Relaxed structures: R-3m KLaO2(0001) on P63/mmc BN(0001)

4 cells of KLaO2(0001) on 9 of BN(0001), with [2-1-10] along [11-20]; the film is strained by +1.4% and +1.4% in the plane and −0.9% along its normal. The learned potential PET-MAD placed the film on the substrate, for up to three pairs of terminations. DFT then relaxed up to 6 Å on each side of the interface, with the rest of the substrate held and the rest of the film rigid, and the same atoms of each slab alone.

The interface (54 B, 12 K, 12 La, 54 N and 24 O atoms), relaxed in r2SCAN+rVV10:
156
Lattice="7.5069 0 0 -3.7534 6.5011 0 0 0 51.2" pbc="T T F"
N 1.268 0.723 6.787
N 3.77 0.723 6.787
N 6.272 0.723 6.787
B 0.017 1.445 6.788
B 2.519 1.445 6.788
B 5.021 1.445 6.788
N 0.016 2.89 6.787
N 2.519 2.89 6.787
N 5.021 2.89 6.787
B -1.234 3.612 6.788
B 1.268 3.612 6.788
B 3.77 3.612 6.788
N -1.235 5.057 6.787
N 1.268 5.057 6.787
N 3.77 5.057 6.787
B -2.486 5.779 6.788
B 0.017 5.779 6.788
B 2.519 5.779 6.788
B 1.242 0.713 10.111
B 3.744 0.713 10.111
B 6.246 0.713 10.111
N -0.01 1.436 10.111
N 2.493 1.436 10.111
N 4.995 1.436 10.111
B -0.01 2.88 10.111
B 2.493 2.88 10.111
B 4.995 2.88 10.111
N -1.261 3.603 10.111
N 1.241 3.603 10.111
N 3.744 3.603 10.111
B -1.261 5.047 10.111
B 1.242 5.047 10.111
B 3.744 5.047 10.111
N -2.512 5.77 10.111
N -0.01 5.77 10.111
N 2.492 5.77 10.111
N 1.251 0.722 13.479
N 3.753 0.722 13.479
N 6.256 0.722 13.479
B 0 1.445 13.479
B 2.502 1.445 13.479
B 5.005 1.445 13.479
N 0 2.889 13.479
N 2.502 2.889 13.479
N 5.005 2.889 13.479
B -1.251 3.612 13.479
B 1.251 3.612 13.479
B 3.753 3.612 13.479
N -1.251 5.056 13.479
N 1.251 5.056 13.479
N 3.753 5.056 13.479
B -2.502 5.779 13.479
B 0 5.779 13.479
B 2.502 5.779 13.479
B 1.251 0.722 16.715
B 3.753 0.722 16.715
B 6.256 0.722 16.715
N 0 1.445 16.715
N 2.502 1.445 16.715
N 5.005 1.445 16.715
B 0 2.889 16.715
B 2.502 2.889 16.715
B 5.005 2.889 16.715
N -1.251 3.612 16.715
N 1.251 3.612 16.715
N 3.753 3.612 16.715
B -1.251 5.056 16.715
B 1.251 5.056 16.715
B 3.753 5.056 16.715
N -2.502 5.779 16.715
N 0 5.779 16.715
N 2.502 5.779 16.715
N 1.237 0.726 20.051
N 3.739 0.726 20.05
N 6.242 0.726 20.052
B -0.014 1.448 20.051
B 2.488 1.448 20.051
B 4.99 1.448 20.051
N -0.014 2.893 20.052
N 2.488 2.893 20.051
N 4.99 2.893 20.05
B -1.266 3.615 20.051
B 1.237 3.615 20.051
B 3.739 3.615 20.051
N -1.265 5.06 20.051
N 1.237 5.06 20.052
N 3.739 5.06 20.052
B -2.516 5.782 20.051
B -0.014 5.782 20.051
B 2.488 5.782 20.051
B 1.202 0.727 23.385
B 3.702 0.728 23.393
B 6.2 0.73 23.389
N -0.052 1.451 23.402
N 2.45 1.451 23.379
N 4.953 1.451 23.389
B -0.055 2.897 23.395
B 2.453 2.893 23.384
B 4.953 2.895 23.403
N -1.303 3.618 23.403
N 1.2 3.618 23.4
N 3.701 3.618 23.395
B -1.304 5.063 23.403
B 1.196 5.065 23.389
B 3.703 5.061 23.398
N -2.555 5.785 23.396
N -0.052 5.785 23.389
N 2.45 5.785 23.406
K -0.187 0.765 26.609
K 1.693 4.018 26.61
O 1.721 1.833 28.093
O 3.599 5.083 28.094
O 5.684 1.712 28.321
O 0.054 4.963 28.321
La 3.75 2.829 29.24
La -1.881 6.08 29.239
La -0.031 2.845 29.493
La 1.846 6.095 29.493
O 3.662 0.713 30.499
O -1.969 3.964 30.498
O 0.037 0.639 30.59
O 1.913 3.889 30.59
K 1.859 1.754 32.413
K 5.612 1.754 32.413
K -0.018 5.005 32.413
K 3.735 5.005 32.413
O -0.018 2.837 34.293
O 3.735 2.837 34.293
O -1.895 6.088 34.293
O 1.858 6.088 34.293
La -0.018 0.67 35.47
La 3.736 0.67 35.47
La -1.895 3.921 35.47
La 1.859 3.921 35.47
O 1.86 1.754 36.647
O 5.614 1.754 36.647
O -0.016 5.005 36.647
O 3.737 5.005 36.647
K -0.018 2.838 38.527
K 3.735 2.838 38.527
K -1.895 6.088 38.527
K 1.859 6.088 38.527
O 3.797 0.639 40.425
O -0.064 0.698 40.352
O -1.833 3.89 40.425
O 1.813 3.948 40.352
La 1.871 1.748 41.469
La 3.747 4.998 41.469
La 5.598 1.76 41.693
La -0.032 5.011 41.693
O 3.676 2.879 42.627
O -1.954 6.129 42.627
O 0.095 2.776 42.82
O 1.972 6.026 42.82
K 0.134 0.589 44.364
K 2.01 3.839 44.364

The strained slab of R-3m KLaO2(0001) alone (12 K, 12 La and 24 O atoms), relaxed in r2SCAN+rVV10:
48
Lattice="7.5069 0 0 -3.7534 6.5011 0 0 0 32" pbc="T T F"
K -0.18 0.763 7.141
K 1.695 4.014 7.141
O 1.718 1.834 8.619
O 3.595 5.084 8.619
O 5.683 1.711 8.847
O 0.052 4.962 8.847
La 3.746 2.829 9.77
La -1.884 6.08 9.77
La -0.034 2.845 10.021
La 1.843 6.096 10.021
O 3.659 0.713 11.025
O -1.971 3.963 11.025
O 0.036 0.637 11.116
O 1.913 3.888 11.115
K 1.852 1.755 12.946
K 5.606 1.755 12.946
K -0.025 5.006 12.946
K 3.729 5.006 12.946
O -0.025 2.839 14.826
O 3.729 2.839 14.826
O -1.902 6.089 14.826
O 1.852 6.089 14.826
La -0.024 0.672 16.003
La 3.729 0.672 16.003
La -1.901 3.922 16.003
La 1.852 3.922 16.003
O 1.854 1.756 17.18
O 5.607 1.756 17.18
O -0.023 5.006 17.18
O 3.73 5.006 17.18
K -0.025 2.839 19.06
K 3.729 2.839 19.06
K -1.901 6.089 19.06
K 1.852 6.089 19.06
O -0.07 0.699 20.885
O 1.807 3.95 20.885
O 3.79 0.641 20.957
O -1.84 3.891 20.957
La 1.864 1.749 22.001
La 3.741 4.999 22.001
La 5.591 1.761 22.226
La -0.039 5.012 22.226
O 3.669 2.88 23.16
O -1.961 6.13 23.16
O 0.089 2.777 23.353
O 1.965 6.028 23.353
K 0.127 0.59 24.897
K 2.004 3.84 24.897
